Relaxed surfaces of Sc2TiIr5B2 (P4/mbm)

Miller indices refer to the conventional cell with roughly a = 9.4 Å, c = 3.2 Å. A slab's termination, or an adsorbate's site, needn't be the most stable one. Unless it was free, the lattice is the bulk crystal's, which may come from another functional.

A (001) slab with Ir10Sc8Ti4 beyond the crystal's formula (B12Ir40Sc20Ti10), relaxed in r2SCAN:
82
Lattice="9.3249 0 0 0 9.3249 0 0 0 27.422" pbc="T T F"
Ti 0 0 7.608
Ti 4.662 4.662 7.608
Sc 3.042 1.621 7.659
Sc 7.704 3.042 7.659
Sc 1.621 6.283 7.659
Sc 6.283 7.704 7.659
Ir 7.335 0.649 9.024
Ir 0.649 1.989 9.024
Ir 5.312 2.673 9.024
Ir 2.673 4.013 9.024
Ir 6.652 5.312 9.024
Ir 4.013 6.652 9.024
Ir 8.676 7.335 9.024
Ir 1.989 8.676 9.024
Ir 4.662 0 9.109
Ir 0 4.662 9.109
Ti 0 0 10.557
B 5.787 1.124 10.56
Sc 3.008 1.655 10.64
Sc 7.67 3.008 10.64
B 1.124 3.538 10.56
Ti 4.662 4.662 10.557
B 8.2 5.787 10.56
Sc 1.655 6.317 10.64
Sc 6.317 7.67 10.64
B 3.538 8.2 10.56
Ir 4.662 0 12.191
Ir 7.296 0.657 12.171
Ir 0.657 2.029 12.171
Ir 5.319 2.634 12.171
Ir 2.634 4.006 12.171
Ir 0 4.662 12.191
Ir 6.691 5.319 12.171
Ir 4.006 6.691 12.171
Ir 8.668 7.296 12.171
Ir 2.029 8.668 12.171
Ti 0 0 13.711
B 5.81 1.148 13.711
Sc 3.016 1.647 13.711
Sc 7.678 3.016 13.711
B 1.148 3.515 13.711
Ti 4.662 4.662 13.711
B 8.177 5.81 13.711
Sc 1.647 6.309 13.711
Sc 6.309 7.678 13.711
B 3.515 8.177 13.711
Ir 4.662 0 15.231
Ir 0 4.662 15.231
Ir 7.296 0.657 15.251
Ir 0.657 2.029 15.251
Ir 5.319 2.634 15.251
Ir 2.634 4.006 15.251
Ir 6.691 5.319 15.251
Ir 4.006 6.691 15.251
Ir 8.668 7.296 15.251
Ir 2.029 8.668 15.251
Sc 3.008 1.655 16.782
Sc 7.67 3.008 16.782
Sc 1.655 6.317 16.782
Sc 6.317 7.67 16.782
Ti 0 0 16.865
B 5.787 1.124 16.862
B 1.124 3.538 16.862
Ti 4.662 4.662 16.865
B 8.2 5.787 16.862
B 3.538 8.2 16.862
Ir 4.662 0 18.313
Ir 0 4.662 18.313
Ir 7.335 0.649 18.398
Ir 0.649 1.989 18.398
Ir 5.312 2.673 18.398
Ir 2.673 4.013 18.398
Ir 6.652 5.312 18.398
Ir 4.013 6.652 18.398
Ir 8.676 7.335 18.398
Ir 1.989 8.676 18.398
Ti 0 0 19.814
Sc 3.042 1.621 19.763
Sc 7.704 3.042 19.763
Ti 4.662 4.662 19.814
Sc 1.621 6.283 19.763
Sc 6.283 7.704 19.763

A (001) slab with Ir10Sc8Ti2 beyond the crystal's formula (B12Ir40Sc20Ti8), relaxed in r2SCAN:
80
Lattice="9.3249 0 0 0 9.3249 0 0 0 27.422" pbc="T T F"
Ti 4.662 4.662 7.604
Sc 2.972 1.572 7.688
Sc 7.752 2.972 7.688
Sc 1.572 6.353 7.688
Sc 6.353 7.752 7.688
Ir 5.307 2.68 9.017
Ir 2.68 4.018 9.017
Ir 6.645 5.307 9.017
Ir 4.018 6.645 9.017
Ir 4.662 0 9.101
Ir 7.334 0.66 9.073
Ir 0.66 1.991 9.073
Ir 0 4.662 9.101
Ir 8.665 7.334 9.073
Ir 1.991 8.665 9.073
Ti 0 0 10.488
B 5.838 1.098 10.508
B 1.098 3.487 10.508
B 8.227 5.838 10.508
B 3.487 8.227 10.508
Sc 3.013 1.659 10.647
Sc 7.666 3.013 10.647
Ti 4.662 4.662 10.558
Sc 1.659 6.312 10.647
Sc 6.312 7.666 10.647
Ir 4.662 0 12.177
Ir 7.303 0.653 12.184
Ir 0.653 2.021 12.184
Ir 5.323 2.63 12.163
Ir 2.63 4.002 12.163
Ir 0 4.662 12.177
Ir 6.695 5.323 12.163
Ir 4.002 6.695 12.163
Ir 8.672 7.303 12.184
Ir 2.021 8.672 12.184
Ti 0 0 13.711
B 5.807 1.125 13.711
Sc 3.018 1.654 13.711
Sc 7.671 3.018 13.711
B 1.125 3.518 13.711
Ti 4.662 4.662 13.711
B 8.2 5.807 13.711
Sc 1.654 6.306 13.711
Sc 6.306 7.671 13.711
B 3.518 8.2 13.711
Ir 4.662 0 15.245
Ir 7.303 0.653 15.238
Ir 0.653 2.021 15.238
Ir 0 4.662 15.245
Ir 8.672 7.303 15.238
Ir 2.021 8.672 15.238
Ir 5.323 2.63 15.259
Ir 2.63 4.002 15.259
Ir 6.695 5.323 15.259
Ir 4.002 6.695 15.259
Sc 3.013 1.659 16.775
Sc 7.666 3.013 16.775
Sc 1.659 6.312 16.775
Sc 6.312 7.666 16.775
Ti 0 0 16.934
B 5.838 1.098 16.914
B 1.098 3.487 16.914
Ti 4.662 4.662 16.864
B 8.227 5.838 16.914
B 3.487 8.227 16.914
Ir 4.662 0 18.321
Ir 7.334 0.66 18.349
Ir 0.66 1.991 18.349
Ir 0 4.662 18.321
Ir 8.665 7.334 18.349
Ir 1.991 8.665 18.349
Ir 5.307 2.68 18.405
Ir 2.68 4.018 18.405
Ir 6.645 5.307 18.405
Ir 4.018 6.645 18.405
Sc 2.972 1.572 19.734
Sc 7.752 2.972 19.734
Sc 1.572 6.353 19.734
Sc 6.353 7.752 19.734
Ti 4.662 4.662 19.818

A (001) slab with Ir5Sc6Ti beyond the crystal's formula (B14Ir40Sc20Ti8), relaxed in r2SCAN:
82
Lattice="9.3249 0 0 0 9.3249 0 0 0 27.422" pbc="T T F"
Sc 7.733 2.996 7.647
Ti 4.689 4.681 7.6
Sc 2.985 1.541 7.653
B 1.064 3.498 7.718
Sc 1.517 6.387 7.654
Sc 6.381 7.747 7.678
Ir 5.291 2.681 9.013
Ir 2.659 4.009 8.988
Ir 6.649 5.302 9.01
Ir 4.012 6.632 9.012
Ir 7.335 0.67 9.081
Ir 0.671 1.996 9.099
Ir 9.317 4.663 9.11
Ir 8.656 7.321 9.059
Ir 1.994 8.668 9.075
Ir 4.67 9.314 9.091
B 5.835 1.1 10.504
B 3.491 8.222 10.508
Ti 9.305 9.266 10.506
Sc 3.043 1.644 10.63
Sc 7.662 3.01 10.638
B 1.102 3.497 10.599
Ti 4.716 4.682 10.575
B 8.192 5.899 10.577
Sc 1.659 6.314 10.635
Sc 6.297 7.671 10.649
Ir 0.652 2.005 12.134
Ir 2.645 4.01 12.114
Ir 7.303 0.644 12.191
Ir 5.327 2.63 12.164
Ir 9.32 4.666 12.16
Ir 6.699 5.326 12.192
Ir 4.005 6.693 12.171
Ir 8.664 7.293 12.229
Ir 2.02 8.665 12.186
Ir 4.663 9.323 12.178
Ti 0 0 13.711
B 5.808 1.127 13.711
Sc 3.022 1.654 13.694
Sc 7.687 3.024 13.711
B 1.136 3.513 13.676
Ti 4.662 4.662 13.711
B 8.189 5.812 13.746
Sc 1.638 6.301 13.711
Sc 6.303 7.671 13.728
B 3.517 8.197 13.711
Ir 4.661 0.002 15.244
Ir 7.305 0.66 15.236
Ir 0.661 2.031 15.193
Ir 2.625 3.999 15.23
Ir 2.022 8.681 15.231
Ir 5.32 2.631 15.251
Ir 0.005 4.658 15.262
Ir 6.68 5.315 15.308
Ir 3.998 6.695 15.257
Ir 8.673 7.32 15.288
Sc 3.028 1.654 16.773
Sc 7.666 3.011 16.787
B 1.133 3.426 16.845
Ti 4.608 4.643 16.847
B 8.223 5.828 16.823
Sc 1.663 6.315 16.784
Sc 6.282 7.681 16.792
Ti 0.02 0.059 16.916
B 5.834 1.103 16.914
B 3.49 8.225 16.918
Ir 4.655 0.011 18.331
Ir 7.331 0.657 18.347
Ir 0.008 4.661 18.312
Ir 8.654 7.329 18.323
Ir 1.99 8.655 18.341
Ir 0.669 2.004 18.363
Ir 5.313 2.693 18.41
Ir 2.676 4.023 18.412
Ir 6.666 5.315 18.434
Ir 4.034 6.643 18.409
Sc 2.944 1.578 19.744
B 8.261 5.826 19.704
Sc 7.808 2.938 19.768
Ti 4.635 4.644 19.822
Sc 1.592 6.329 19.774
Sc 6.339 7.784 19.769

A (001) slab with B4Ir10Sc8 beyond the crystal's formula (B16Ir40Sc20Ti6), relaxed in r2SCAN:
82
Lattice="9.3249 0 0 0 9.3249 0 0 0 27.422" pbc="T T F"
Sc 3.035 1.623 7.653
Sc 7.683 3.053 7.69
Sc 1.628 6.285 7.653
Sc 6.305 7.716 7.69
B 1.148 3.519 7.754
B 3.515 8.182 7.754
Ir 7.335 0.673 9.074
Ir 0.671 1.992 9.099
Ir 5.32 2.669 9.077
Ir 2.67 4.016 9.099
Ir 9.317 4.66 9.103
Ir 6.652 5.335 9.074
Ir 3.992 6.654 9.099
Ir 8.667 7.332 9.077
Ir 1.993 8.679 9.099
Ir 4.671 9.322 9.103
B 5.86 1.196 10.513
Ti 4.74 4.625 10.526
B 8.127 5.859 10.513
Ti 9.247 9.288 10.526
Sc 3.041 1.639 10.641
B 1.152 3.513 10.566
Sc 1.621 6.301 10.641
B 3.51 8.175 10.566
Sc 7.682 3.021 10.654
Sc 6.305 7.684 10.654
Ir 0.65 2.008 12.14
Ir 2.654 4.009 12.139
Ir 4.013 6.671 12.14
Ir 2.008 8.671 12.139
Ir 4.669 0.002 12.166
Ir 7.292 0.656 12.223
Ir 5.331 2.629 12.222
Ir 9.318 4.665 12.166
Ir 6.695 5.318 12.223
Ir 8.656 7.292 12.222
Ti 0 0 13.711
B 5.8 1.137 13.737
Sc 3.022 1.643 13.697
Sc 7.684 3.02 13.725
B 1.137 3.526 13.685
Ti 4.662 4.662 13.711
B 8.187 5.799 13.737
Sc 1.641 6.305 13.697
Sc 6.303 7.682 13.725
B 3.525 8.188 13.685
Ir 0.669 2.033 15.2
Ir 2.63 4.006 15.199
Ir 3.994 6.695 15.2
Ir 2.033 8.669 15.199
Ir 7.317 0.654 15.283
Ir 5.312 2.654 15.282
Ir 0.007 4.66 15.256
Ir 6.67 5.316 15.283
Ir 8.675 7.317 15.282
Ir 4.656 9.323 15.256
Sc 3.02 1.641 16.767
Sc 7.704 3.024 16.781
Sc 1.643 6.304 16.767
Sc 6.284 7.686 16.781
Ti 0.077 0.037 16.896
B 5.815 1.149 16.855
B 1.198 3.466 16.908
Ti 4.585 4.699 16.896
B 8.172 5.812 16.855
B 3.465 8.129 16.908
Ir 4.654 0.003 18.319
Ir 7.332 0.646 18.323
Ir 0.658 1.993 18.345
Ir 5.333 2.671 18.323
Ir 2.672 3.99 18.348
Ir 0.008 4.665 18.319
Ir 6.655 5.309 18.323
Ir 4.005 6.656 18.345
Ir 8.654 7.333 18.323
Ir 1.99 8.652 18.348
B 5.81 1.143 19.668
Sc 3.02 1.609 19.732
B 8.177 5.806 19.668
Sc 1.642 6.272 19.732
Sc 7.697 3.04 19.769
Sc 6.29 7.702 19.769

A (001) slab with B2Ir10Sc8 beyond the crystal's formula (B14Ir40Sc20Ti6), relaxed in r2SCAN:
80
Lattice="9.3249 0 0 0 9.3249 0 0 0 27.422" pbc="T T F"
Sc 3.039 1.624 7.674
Sc 7.662 3.026 7.693
Sc 1.636 6.325 7.693
Sc 6.297 7.69 7.717
B 1.143 3.519 7.767
Ir 7.349 0.663 9.076
Ir 0.66 1.994 9.089
Ir 5.308 2.682 9.065
Ir 2.668 4.003 9.089
Ir 9.319 4.668 9.101
Ir 6.659 5.323 9.079
Ir 4 6.638 9.076
Ir 8.664 7.329 9.079
Ir 1.98 8.679 9.065
Ir 4.667 9.32 9.078
B 5.816 1.159 10.449
B 3.504 8.171 10.449
Ti 4.717 4.678 10.509
B 8.125 5.862 10.518
Ti 9.31 9.271 10.509
Sc 3.041 1.621 10.643
B 1.152 3.511 10.56
Sc 7.664 3.007 10.654
Sc 1.655 6.323 10.654
Sc 6.292 7.695 10.661
Ir 0.653 2.008 12.133
Ir 2.655 4.01 12.133
Ir 4.663 -0.001 12.172
Ir 7.3 0.651 12.184
Ir 5.326 2.637 12.184
Ir 9.321 4.666 12.162
Ir 6.694 5.327 12.216
Ir 4.012 6.687 12.184
Ir 8.66 7.293 12.216
Ir 2.025 8.662 12.184
Ti 0 0 13.711
B 5.791 1.129 13.711
Sc 3.019 1.644 13.698
Sc 7.677 3.014 13.711
B 1.135 3.527 13.686
Ti 4.662 4.662 13.711
B 8.189 5.798 13.736
Sc 1.648 6.311 13.711
Sc 6.306 7.681 13.724
B 3.534 8.196 13.711
Ir 7.3 0.663 15.238
Ir 0.664 2.031 15.206
Ir 5.313 2.637 15.238
Ir 2.631 3.998 15.206
Ir 3.999 6.688 15.238
Ir 2.025 8.674 15.238
Ir 4.662 0.001 15.25
Ir 0.004 4.659 15.26
Ir 6.67 5.315 15.289
Ir 8.672 7.317 15.289
Sc 3.033 1.629 16.761
Sc 7.67 3.002 16.768
Sc 1.66 6.317 16.768
Sc 6.284 7.704 16.779
Ti 0.015 0.054 16.913
B 1.2 3.463 16.904
Ti 4.608 4.647 16.913
B 8.173 5.814 16.862
B 5.821 1.154 16.973
B 3.509 8.166 16.973
Ir 4.658 0.005 18.344
Ir 0.661 1.996 18.343
Ir 5.325 2.687 18.346
Ir 2.666 4.002 18.343
Ir 0.006 4.657 18.321
Ir 6.657 5.322 18.333
Ir 8.665 7.33 18.333
Ir 1.976 8.662 18.346
Ir 7.345 0.645 18.357
Ir 4.017 6.643 18.357
Sc 3.028 1.635 19.705
Sc 7.688 3 19.729
B 8.182 5.806 19.655
Sc 1.663 6.299 19.729
Sc 6.286 7.701 19.748

A (001) slab with Ir10Sc8 beyond the crystal's formula (B12Ir40Sc20Ti6), relaxed in r2SCAN:
78
Lattice="9.3249 0 0 0 9.3249 0 0 0 27.422" pbc="T T F"
Sc 3.021 1.642 7.707
Sc 7.683 3.021 7.707
Sc 1.642 6.304 7.707
Sc 6.304 7.683 7.707
Ir 4.662 0 9.086
Ir 7.345 0.654 9.067
Ir 0.654 1.98 9.067
Ir 5.317 2.682 9.067
Ir 2.682 4.008 9.067
Ir 0 4.662 9.086
Ir 6.643 5.317 9.067
Ir 4.008 6.643 9.067
Ir 8.67 7.345 9.067
Ir 1.98 8.67 9.067
Ti 0 0 10.492
B 5.819 1.156 10.456
B 1.156 3.506 10.456
Ti 4.662 4.662 10.492
B 8.169 5.819 10.456
B 3.506 8.169 10.456
Sc 3.017 1.646 10.656
Sc 7.679 3.017 10.656
Sc 1.646 6.308 10.656
Sc 6.308 7.679 10.656
Ir 4.662 0 12.17
Ir 7.301 0.661 12.178
Ir 0.661 2.024 12.178
Ir 5.323 2.639 12.178
Ir 2.639 4.002 12.178
Ir 0 4.662 12.17
Ir 6.686 5.323 12.178
Ir 4.002 6.686 12.178
Ir 8.664 7.301 12.178
Ir 2.024 8.664 12.178
Ti 0 0 13.711
B 5.791 1.128 13.711
Sc 3.016 1.647 13.711
Sc 7.678 3.016 13.711
B 1.128 3.534 13.711
Ti 4.662 4.662 13.711
B 8.196 5.791 13.711
Sc 1.647 6.309 13.711
Sc 6.309 7.678 13.711
B 3.534 8.196 13.711
Ir 7.301 0.661 15.244
Ir 0.661 2.024 15.244
Ir 5.323 2.639 15.244
Ir 2.639 4.002 15.244
Ir 6.686 5.323 15.244
Ir 4.002 6.686 15.244
Ir 8.664 7.301 15.244
Ir 2.024 8.664 15.244
Ir 4.662 0 15.252
Ir 0 4.662 15.252
Sc 3.017 1.646 16.766
Sc 7.679 3.017 16.766
Sc 1.646 6.308 16.766
Sc 6.308 7.679 16.766
Ti 0 0 16.93
Ti 4.662 4.662 16.93
B 5.819 1.156 16.966
B 1.156 3.506 16.966
B 8.169 5.819 16.966
B 3.506 8.169 16.966
Ir 4.662 0 18.336
Ir 0 4.662 18.336
Ir 7.345 0.654 18.355
Ir 0.654 1.98 18.355
Ir 5.317 2.682 18.355
Ir 2.682 4.008 18.355
Ir 6.643 5.317 18.355
Ir 4.008 6.643 18.355
Ir 8.67 7.345 18.355
Ir 1.98 8.67 18.355
Sc 3.021 1.642 19.715
Sc 7.683 3.021 19.715
Sc 1.642 6.304 19.715
Sc 6.304 7.683 19.715

A (001) slab with Ir5Sc6Ti3 beyond the crystal's formula (B14Ir40Sc20Ti10), relaxed in r2SCAN:
84
Lattice="9.3249 0 0 0 9.3249 0 0 0 27.422" pbc="T T F"
Sc 3.096 1.566 7.592
Sc 7.719 3.078 7.591
B 1.085 3.578 7.584
Ti 4.686 4.668 7.594
Sc 1.585 6.268 7.591
Sc 6.261 7.726 7.638
Ti 9.319 9.301 7.594
Ir 7.354 0.663 9.01
Ir 0.673 2.007 8.979
Ir 5.305 2.672 9.008
Ir 2.655 3.99 8.979
Ir 6.656 5.307 9.014
Ir 3.999 6.634 9.01
Ir 8.68 7.331 9.014
Ir 1.99 8.682 9.008
Ir 0.008 4.654 9.106
Ir 4.673 9.315 9.085
B 5.784 1.114 10.562
Sc 3.025 1.638 10.619
Sc 7.671 2.999 10.623
B 1.125 3.538 10.614
Ti 4.699 4.672 10.568
B 8.171 5.816 10.595
Sc 1.664 6.317 10.623
Sc 6.305 7.683 10.635
B 3.548 8.204 10.562
Ti 9.315 9.289 10.568
Ir 7.301 0.658 12.168
Ir 0.662 2.021 12.151
Ir 5.322 2.637 12.162
Ir 2.641 4.001 12.151
Ir 9.322 4.665 12.168
Ir 6.691 5.324 12.174
Ir 4.004 6.687 12.168
Ir 8.664 7.296 12.174
Ir 2.025 8.665 12.162
Ir 4.663 9.324 12.192
Ti 0 0 13.711
B 5.81 1.148 13.711
Sc 3.02 1.643 13.702
Sc 7.687 3.024 13.711
B 1.145 3.518 13.691
Ti 4.662 4.662 13.711
B 8.18 5.807 13.731
Sc 1.638 6.301 13.711
Sc 6.305 7.682 13.72
B 3.515 8.177 13.711
Ir 4.661 0.001 15.23
Ir 0.661 2.029 15.248
Ir 2.633 4.001 15.248
Ir 7.3 0.66 15.26
Ir 5.321 2.638 15.254
Ir 0.003 4.66 15.254
Ir 6.683 5.324 15.271
Ir 4.003 6.688 15.26
Ir 8.663 7.304 15.271
Ir 2.024 8.666 15.254
Sc 3.02 1.642 16.786
Sc 7.661 3.008 16.799
B 1.154 3.509 16.826
B 8.2 5.787 16.808
Sc 1.654 6.326 16.799
Sc 6.3 7.687 16.803
Ti 0.01 0.036 16.854
B 5.776 1.121 16.859
Ti 4.626 4.652 16.854
B 3.541 8.211 16.859
Ir 4.652 0.01 18.337
Ir 9.317 4.67 18.316
Ir 7.335 0.643 18.414
Ir 0.644 1.994 18.408
Ir 5.326 2.691 18.412
Ir 2.669 4.018 18.408
Ir 6.67 5.335 18.443
Ir 4.02 6.653 18.414
Ir 8.652 7.317 18.443
Ir 1.971 8.662 18.412
Ti 0.006 0.024 19.828
Sc 3.064 1.598 19.784
Sc 7.74 3.057 19.83
Ti 4.639 4.656 19.828
B 8.24 5.747 19.838
Sc 1.606 6.247 19.83
Sc 6.229 7.758 19.83

A (001) slab with Ir15Sc10Ti5 beyond the crystal's formula (B10Ir40Sc20Ti10), relaxed in r2SCAN:
80
Lattice="9.3249 0 0 0 9.3249 0 0 0 27.422" pbc="T T F"
Ti 4.66 4.571 7.646
Ti 9.234 9.323 7.646
Sc 2.974 1.563 7.669
Sc 7.734 3.071 7.692
Sc 1.605 6.267 7.685
Sc 6.225 7.636 7.669
Ir 4.676 0.013 9.041
Ir 7.27 0.655 8.976
Ir 5.317 2.608 8.976
Ir 2.659 3.991 9.049
Ir 4.004 6.619 9.036
Ir 8.653 7.321 9.049
Ir 1.957 8.667 9.036
Ir 0.628 1.979 9.061
Ir 9.315 4.652 9.148
Ir 6.642 5.29 9.061
B 3.602 8.265 10.52
Ti 9.265 0.003 10.577
Sc 3.051 1.635 10.643
B 1.118 3.518 10.573
Ti 4.666 4.603 10.577
B 8.181 5.78 10.573
Sc 1.658 6.32 10.649
Sc 6.297 7.713 10.643
Sc 7.605 2.943 10.668
Ir 4.002 6.684 12.124
Ir 2.021 8.664 12.124
Ir 7.299 0.641 12.24
Ir 0.657 2.021 12.168
Ir 5.303 2.636 12.24
Ir 2.626 4.006 12.172
Ir 9.311 4.649 12.191
Ir 6.683 5.319 12.168
Ir 8.669 7.289 12.172
Ir 4.658 9.32 12.193
Ti 0 0 13.711
B 5.776 1.114 13.74
Sc 3.012 1.651 13.711
Sc 7.668 3.006 13.724
B 1.143 3.52 13.711
Ti 4.662 4.662 13.711
B 8.182 5.805 13.711
Sc 1.657 6.319 13.697
Sc 6.313 7.674 13.711
B 3.549 8.211 13.682
Ir 4.667 0.005 15.229
Ir 0.656 2.036 15.25
Ir 0.013 4.676 15.231
Ir 6.699 5.319 15.25
Ir 4.022 6.689 15.182
Ir 2.026 8.684 15.182
Ir 7.303 0.66 15.298
Ir 5.323 2.641 15.298
Ir 2.642 4.005 15.253
Ir 8.668 7.304 15.253
Sc 3.027 1.612 16.779
Sc 7.667 3.005 16.773
B 1.144 3.545 16.849
Ti 4.659 4.722 16.845
B 8.207 5.807 16.849
Sc 1.72 6.382 16.754
Sc 6.274 7.69 16.779
Ti 0.06 9.321 16.845
B 5.723 1.06 16.902
Ir 0.01 4.673 18.274
Ir 7.368 0.658 18.386
Ir 0.672 2.004 18.373
Ir 5.321 2.706 18.386
Ir 2.683 4.034 18.361
Ir 6.666 5.334 18.373
Ir 4.008 6.717 18.446
Ir 8.697 7.345 18.361
Ir 2.055 8.67 18.446
Ir 4.649 9.312 18.381
Sc 7.72 3.057 19.737
Sc 1.591 6.254 19.73
Ti 0.091 0.002 19.776
Sc 3.1 1.689 19.753
Ti 4.665 4.753 19.776
Sc 6.351 7.762 19.753

A (001) slab with Sc4 beyond the crystal's formula (B16Ir40Sc20Ti8), relaxed in r2SCAN:
84
Lattice="9.3249 0 0 0 9.3249 0 0 0 27.422" pbc="T T F"
Sc 3 1.555 7.599
Sc 7.74 2.948 7.628
Ti 4.717 4.647 7.6
Sc 1.492 6.363 7.609
Sc 6.425 7.806 7.634
B 1.07 3.492 7.705
B 3.501 8.251 7.702
Ir 7.329 0.673 9.041
Ir 5.291 2.672 9.006
Ir 2.665 4.025 8.982
Ir 6.64 5.302 9
Ir 3.995 6.654 8.984
Ir 8.659 7.318 9.045
Ir 0.688 1.99 9.099
Ir 9.309 4.65 9.096
Ir 1.997 8.664 9.094
Ir 4.674 9.318 9.092
Ti 9.24 9.284 10.518
B 5.916 1.118 10.571
Sc 3.048 1.651 10.618
Sc 7.672 3.015 10.636
B 1.1 3.495 10.596
Ti 4.743 4.627 10.593
B 8.2 5.906 10.575
Sc 1.639 6.294 10.618
Sc 6.302 7.667 10.634
B 3.5 8.225 10.594
Ir 0.65 2.003 12.137
Ir 2.645 4.007 12.111
Ir 4.009 6.678 12.12
Ir 2.005 8.67 12.13
Ir 4.67 0.002 12.158
Ir 7.293 0.65 12.237
Ir 5.332 2.625 12.19
Ir 9.317 4.665 12.158
Ir 6.698 5.321 12.198
Ir 8.655 7.294 12.23
Ti 0 0 13.711
B 5.816 1.135 13.75
Sc 3.028 1.638 13.692
Sc 7.69 3.023 13.727
B 1.135 3.509 13.672
Ti 4.662 4.662 13.711
Sc 1.634 6.302 13.695
Sc 6.297 7.686 13.73
B 3.509 8.19 13.672
B 8.19 5.816 13.75
Ir 0.67 2.031 15.191
Ir 2.627 4.003 15.224
Ir 3.992 6.7 15.232
Ir 2.032 8.675 15.185
Ir 7.32 0.655 15.292
Ir 5.316 2.647 15.302
Ir 0.007 4.66 15.264
Ir 6.68 5.318 15.311
Ir 8.675 7.321 15.285
Ir 4.655 9.323 15.264
B 5.825 1.1 16.828
Sc 3.022 1.658 16.788
Sc 7.686 3.031 16.804
B 1.125 3.419 16.847
Ti 4.582 4.698 16.829
B 8.225 5.83 16.826
Sc 1.653 6.31 16.786
Sc 6.276 7.674 16.804
Ti 0.085 0.041 16.904
B 3.409 8.207 16.851
Ir 4.651 0.007 18.33
Ir 7.328 0.661 18.328
Ir 0.016 4.675 18.326
Ir 8.636 7.335 18.323
Ir 0.666 2.006 18.377
Ir 5.33 2.671 18.438
Ir 2.685 4.023 18.422
Ir 6.66 5.3 18.44
Ir 4.034 6.653 18.416
Ir 1.996 8.652 18.381
B 5.824 1.074 19.72
B 8.255 5.833 19.716
Sc 2.9 1.518 19.788
Sc 7.832 2.962 19.813
Ti 4.608 4.677 19.822
Sc 1.585 6.377 19.794
Sc 6.324 7.77 19.823

A (001) slab with Ir7Sc6Ti beyond the crystal's formula (B14Ir42Sc20Ti8), relaxed in r2SCAN:
84
Lattice="9.3249 0 0 0 9.3249 0 0 0 30.5524" pbc="T T F"
Ir 6.847 5.323 7.928
Ti 4.719 4.673 9.13
Sc 7.676 3.026 9.159
B 8.283 5.826 9.229
Sc 1.637 6.315 9.238
Sc 6.27 7.68 9.159
Sc 2.958 1.594 9.251
Ir 7.333 0.646 10.628
Ir 0.664 2.002 10.622
Ir 5.306 2.688 10.615
Ir 2.676 4.016 10.596
Ir 4.024 6.641 10.619
Ir 1.987 8.654 10.64
Ir 4.65 0.018 10.657
Ir 0.009 4.668 10.688
Ir 6.669 5.309 10.713
Ir 8.658 7.319 10.651
Ti 0.016 0.061 12.05
B 5.855 1.091 12.063
B 1.144 3.428 12.121
Ti 4.602 4.642 12.149
B 3.488 8.243 12.07
Sc 3.02 1.648 12.216
Sc 7.68 2.99 12.187
B 8.264 5.851 12.165
Sc 1.669 6.319 12.217
Sc 6.299 7.702 12.186
Ir 4.662 0.001 13.744
Ir 5.321 2.627 13.739
Ir 0.008 4.659 13.737
Ir 6.679 5.318 13.695
Ir 3.996 6.696 13.738
Ir 8.68 7.327 13.714
Ir 7.306 0.657 13.752
Ir 0.657 2.027 13.786
Ir 2.622 3.991 13.77
Ir 2.02 8.68 13.755
B 8.193 5.819 15.238
Ti 0 0 15.276
B 5.81 1.122 15.277
Sc 3.025 1.651 15.294
Sc 7.676 3.022 15.266
B 1.132 3.506 15.315
Ti 4.662 4.662 15.276
Sc 1.649 6.303 15.287
Sc 6.3 7.674 15.258
B 3.515 8.203 15.275
Ir 4.663 -0.001 16.808
Ir 7.305 0.645 16.798
Ir 0.645 1.998 16.839
Ir 5.329 2.629 16.815
Ir 9.317 4.666 16.816
Ir 6.703 5.333 16.782
Ir 4.004 6.698 16.814
Ir 8.667 7.298 16.767
Ir 2.019 8.668 16.8
Ir 2.646 4.007 16.857
Sc 7.656 3.006 18.335
Sc 6.305 7.677 18.337
Sc 3.026 1.622 18.367
B 1.061 3.474 18.387
Ti 4.723 4.683 18.403
B 8.181 5.897 18.432
Sc 1.645 6.335 18.365
B 5.836 1.082 18.483
B 3.47 8.234 18.489
Ti 9.309 9.264 18.502
Ir 2.656 4.016 19.839
Ir 7.338 0.671 19.912
Ir 0.667 2.005 19.901
Ir 5.3 2.684 19.933
Ir 9.316 4.657 19.865
Ir 4.019 6.637 19.938
Ir 8.661 7.323 19.93
Ir 1.992 8.678 19.924
Ir 4.675 9.307 19.896
Ir 6.649 5.309 19.956
Sc 7.688 3.01 21.315
B 1.042 3.499 21.323
Sc 6.367 7.731 21.301
Sc 3.055 1.645 21.393
Ti 4.606 4.652 21.422
Sc 1.649 6.299 21.393
Ir 2.477 4.002 22.624
